Relaxed structures: Pnma YF3(010) on Fm-3m SnTe(110)

1 cell of YF3(010) on 1 of SnTe(110), with [001] along [1-10]; the film is strained by +3.3% and −0.5% in the plane and −0.5% along its normal. The learned potential PET-MAD placed the film on the substrate, for up to three pairs of terminations. DFT then relaxed up to 6 Å on each side of the interface, with the rest of the substrate held and the rest of the film rigid, and the same atoms of each slab alone.

The interface (36 F, 10 Sn, 10 Te and 12 Y atoms), relaxed in r2SCAN+rVV10:
68
Lattice="4.4811 0 0 0 6.3372 0 0 0 56" pbc="T T F"
Te 2.237 6.263 7.12
Sn 2.24 3.332 7.216
Te 4.478 3.12 9.227
Sn 0.003 6.334 9.153
Te 2.24 0 11.605
Sn 2.24 3.169 11.605
Sn 0 0 13.845
Te 0 3.169 13.845
Te 2.24 0 16.086
Sn 2.24 3.169 16.086
Sn 0 0 18.326
Te 0 3.169 18.326
Te 2.24 0 20.567
Sn 2.24 3.169 20.567
Sn 4.465 6.208 22.706
Te 4.473 3.196 22.75
Te 2.276 0.019 25.152
Sn 2.26 3.122 25.175
Te 4.449 3.199 27.193
Sn 4.478 6.095 27.169
F 2.032 2.053 29.342
F 2.865 5.328 29.274
F 4.108 1.266 30.547
Y 3.308 3.456 30.507
F 0.831 4.479 30.494
Y 1.668 0.311 30.619
F 1.981 2.188 31.88
F 3.002 5.307 31.851
F 0.781 0.084 32.702
F 4.189 3.251 32.675
F 3.165 0.953 33.974
Y 1.099 1.965 33.979
F 1.787 4.133 33.991
Y 3.855 5.119 33.974
F 0.793 0.071 35.248
F 4.16 3.241 35.248
F 1.92 2.166 36.102
F 3.031 5.331 36.102
Y 1.613 0.275 37.376
F 4.018 1.271 37.377
Y 3.343 3.441 37.376
F 0.933 4.441 37.375
F 1.922 2.166 38.651
F 3.031 5.334 38.651
F 0.79 0.075 39.501
F 4.161 3.242 39.503
F 3.175 0.966 40.777
Y 1.099 1.964 40.777
F 1.777 4.135 40.78
Y 3.85 5.132 40.777
F 0.793 0.071 42.051
F 4.16 3.241 42.051
F 1.92 2.166 42.905
F 3.031 5.331 42.905
Y 1.61 0.277 44.186
F 4.023 1.274 44.172
Y 3.34 3.445 44.188
F 0.93 4.443 44.173
F 1.939 2.146 45.478
F 3.015 5.317 45.477
F 0.74 0.07 46.292
F 4.212 3.237 46.294
Y 1.034 1.929 47.611
Y 3.917 5.098 47.609
F 3.071 0.948 47.677
F 1.882 4.115 47.679
F 0.677 0.131 48.867
F 4.273 3.3 48.865

The strained slab of Pnma YF3(010) alone (36 F and 12 Y atoms), relaxed in r2SCAN+rVV10:
48
Lattice="4.4811 0 0 0 6.3372 0 0 0 33.6" pbc="T T F"
F 2.062 2.125 7.037
F 2.942 5.295 7.037
F 4.149 1.304 8.213
F 0.855 4.471 8.213
Y 1.708 0.326 8.282
Y 3.293 3.494 8.282
F 1.999 2.176 9.6
F 3.003 5.346 9.6
F 0.794 0.101 10.401
F 4.207 3.271 10.401
F 3.191 0.972 11.709
Y 1.117 1.969 11.699
F 1.812 4.138 11.706
Y 3.881 5.138 11.7
F 0.817 0.083 12.972
F 4.184 3.252 12.972
F 1.944 2.177 13.826
F 3.055 5.343 13.826
Y 1.637 0.286 15.1
F 4.042 1.282 15.1
Y 3.367 3.453 15.1
F 0.957 4.452 15.099
F 1.946 2.177 16.375
F 3.055 5.345 16.375
F 0.814 0.086 17.226
F 4.185 3.253 17.227
F 3.199 0.978 18.501
Y 1.123 1.976 18.501
F 1.801 4.146 18.504
Y 3.874 5.144 18.501
F 0.817 0.083 19.775
F 4.184 3.252 19.775
F 1.944 2.177 20.628
F 3.055 5.343 20.628
Y 1.634 0.288 21.91
F 4.047 1.285 21.896
Y 3.364 3.457 21.911
F 0.954 4.454 21.897
F 1.963 2.157 23.202
F 3.039 5.329 23.201
F 0.764 0.081 24.016
F 4.236 3.248 24.017
Y 1.058 1.94 25.335
Y 3.941 5.109 25.333
F 3.095 0.96 25.401
F 1.905 4.126 25.403
F 0.701 0.142 26.591
F 4.297 3.311 26.589
